Relaxed surfaces of CoSe (R3m)

Miller indices refer to the conventional cell with roughly a = 9.9 Å, c = 3.3 Å. A slab's termination, or an adsorbate's site, needn't be the most stable one. Unless it was free, the lattice is the bulk crystal's, which may come from another functional.

A (10-10) slab (18 Co and 18 Se atoms, net moment 1.5 μB), relaxed in r2SCAN with the first 16 atoms held:
36
Lattice="6.5821 0 0 0 9.9991 0 0 0 22.6795" pbc="T T F"
Co 2.667 3.77 9.897
Co 5.958 3.77 9.897
Co 2.667 6.229 9.897
Co 5.958 6.229 9.897
Co 0.473 0 10.653
Co 3.764 0 10.653
Se 2.187 1.706 11.088
Se 5.479 1.706 11.088
Se 2.187 8.293 11.088
Se 5.479 8.293 11.088
Se 1.09 5 11.157
Se 4.382 5 11.157
Co 0.473 1.23 12.783
Co 3.764 1.23 12.783
Co 0.473 8.769 12.783
Co 3.764 8.769 12.783
Co 5.899 5.048 7.866
Co 2.609 5.054 7.866
Se 0.957 3.287 8.009
Se 4.245 3.285 8.033
Se 0.967 6.703 8.096
Se 4.26 6.705 8.095
Se 0.664 9.885 8.281
Se 3.962 9.911 8.263
Co 5.634 1.432 8.742
Co 2.316 1.419 8.763
Co 2.039 6.653 12.813
Co 6.361 4.288 13.156
Co 4.481 5.677 13.399
Se 6.555 6.611 14.028
Se 4.172 3.294 14.105
Co 2.239 4.636 14.149
Se 2.087 9.964 14.071
Se 5.403 9.955 14.06
Se 0.821 2.871 14.573
Se 3.174 6.808 14.84

A (10-10) slab (18 Co and 18 Se atoms, net moment 1.5 μB), relaxed in r2SCAN with the first 22 atoms held:
36
Lattice="6.5821 0 0 0 9.9991 0 0 0 22.6795" pbc="T T F"
Co 5.899 5.048 6.616
Co 2.609 5.054 6.616
Se 0.957 3.287 6.759
Se 4.245 3.285 6.783
Se 0.967 6.703 6.846
Se 4.26 6.705 6.845
Se 0.664 9.885 7.031
Se 3.962 9.911 7.013
Co 2.316 1.419 7.513
Co 5.634 1.432 7.492
Co 2.667 3.77 8.647
Co 5.958 3.77 8.647
Co 2.667 6.229 8.647
Co 5.958 6.229 8.647
Co 0.473 0 9.403
Co 3.764 0 9.403
Se 2.187 1.706 9.838
Se 5.479 1.706 9.838
Se 2.187 8.293 9.838
Se 5.479 8.293 9.838
Se 1.09 5 9.907
Se 4.382 5 9.907
Co 0.54 1.244 11.611
Co 2.021 6.6 11.558
Co 0.474 8.773 11.602
Co 3.88 1.219 11.659
Co 3.77 8.567 11.702
Co 6.448 4.303 11.977
Co 4.529 5.684 12.146
Se 2.164 0.024 12.838
Se 0.013 6.611 12.817
Se 4.281 3.33 12.912
Co 2.339 4.629 12.929
Se 5.454 9.924 12.895
Se 0.909 2.883 13.399
Se 3.265 6.936 13.53

A (10-10) slab with CO2H added as an adsorbate (1 C, 18 Co, 1 H, 2 O and 18 Se atoms, net moment 2.8 μB), relaxed in r2SCAN with the first 14 atoms held:
40
Lattice="6.5821 0 0 0 9.9991 0 0 0 22.6795" pbc="T T F"
Se 3.174 6.808 6.59
Se 0.821 2.871 6.857
Se 4.172 3.294 7.324
Co 2.239 4.636 7.281
Se 6.555 6.611 7.401
Se 2.087 9.964 7.358
Se 5.403 9.955 7.369
Co 4.481 5.677 8.031
Co 6.361 4.288 8.274
Co 0.473 1.23 8.647
Co 3.764 1.23 8.647
Co 2.039 6.653 8.617
Co 0.473 8.769 8.647
Co 3.764 8.769 8.647
Se 2.149 1.814 10.212
Se 5.454 1.789 10.251
Se 0.673 5.012 10.391
Se 3.98 5.159 10.374
Se 2.164 8.322 10.387
Se 5.443 8.289 10.384
Co 0.482 0.001 10.863
Co 3.807 0.006 10.853
Co 2.322 3.809 11.558
Co 5.474 3.816 11.668
Co 2.358 6.289 11.668
Co 5.555 6.254 11.724
Co 2.284 1.422 12.557
Co 5.433 1.439 12.618
Se 0.62 3.181 13.153
Se 0.689 6.904 13.191
Se 3.866 9.877 13.2
Se 0.577 9.986 13.184
Se 3.796 3.192 13.37
Co 2.057 5.013 13.749
Se 3.896 6.518 13.654
Co 5.767 5.106 13.882
C 1.37 5.047 15.515
O 0.133 4.995 15.673
H 3.026 5.162 16.387
O 2.093 5.103 16.632

A (10-10) slab with CO2H added as an adsorbate (1 C, 18 Co, 1 H, 2 O and 18 Se atoms, net moment 2.5 μB), relaxed in r2SCAN with the first 14 atoms held:
40
Lattice="6.5821 0 0 0 9.9991 0 0 0 22.6795" pbc="T T F"
Se 3.174 6.808 6.59
Se 0.821 2.871 6.857
Se 4.172 3.294 7.324
Co 2.239 4.636 7.281
Se 6.555 6.611 7.401
Se 2.087 9.964 7.358
Se 5.403 9.955 7.369
Co 4.481 5.677 8.031
Co 6.361 4.288 8.274
Co 0.473 1.23 8.647
Co 3.764 1.23 8.647
Co 2.039 6.653 8.617
Co 0.473 8.769 8.647
Co 3.764 8.769 8.647
Se 2.146 1.809 10.232
Se 5.455 1.787 10.244
Se 0.69 4.993 10.388
Se 3.95 5.155 10.372
Se 2.152 8.312 10.412
Se 5.445 8.287 10.371
Co 3.806 0.002 10.852
Co 0.478 9.997 10.859
Co 2.305 3.793 11.588
Co 5.509 3.82 11.637
Co 2.291 6.279 11.656
Co 5.571 6.25 11.701
Co 2.259 1.43 12.566
Co 5.489 1.447 12.605
Se 0.606 3.167 13.206
Se 0.627 6.862 13.222
Se 3.886 9.918 13.205
Se 0.583 9.959 13.183
Se 3.863 3.173 13.307
Se 3.891 6.707 13.368
Co 2.161 5.087 13.787
Co 5.609 5.061 13.828
O 1.829 4.947 15.716
O 6.152 4.972 15.697
C 0.695 4.941 16.259
H 0.684 4.898 17.357

A (10-10) slab (18 Co and 18 Se atoms, net moment 1.6 μB), relaxed in r2SCAN with the first 14 atoms held:
36
Lattice="6.5821 0 0 0 9.9991 0 0 0 22.6795" pbc="T T F"
Se 3.174 6.808 6.59
Se 0.821 2.871 6.857
Se 4.172 3.294 7.324
Co 2.239 4.636 7.281
Se 6.555 6.611 7.401
Se 2.087 9.964 7.358
Se 5.403 9.955 7.369
Co 4.481 5.677 8.031
Co 6.361 4.288 8.274
Co 0.473 1.23 8.647
Co 3.764 1.23 8.647
Co 2.039 6.653 8.617
Co 0.473 8.769 8.647
Co 3.764 8.769 8.647
Se 2.148 1.804 10.241
Se 5.465 1.774 10.253
Se 0.689 5.016 10.384
Se 3.979 5.167 10.363
Se 2.149 8.322 10.415
Se 5.45 8.31 10.403
Co 0.486 -0.001 10.875
Co 3.805 0.007 10.858
Co 2.335 3.801 11.547
Co 5.538 3.793 11.549
Co 2.313 6.291 11.682
Co 5.591 6.271 11.698
Co 2.24 1.439 12.591
Co 5.503 1.467 12.635
Se 0.579 9.949 13.192
Se 3.887 9.935 13.21
Se 0.637 3.23 13.316
Se 3.921 3.249 13.362
Se 0.643 6.749 13.436
Se 3.931 6.667 13.539
Co 2.252 5.032 13.658
Co 5.609 5.023 13.659
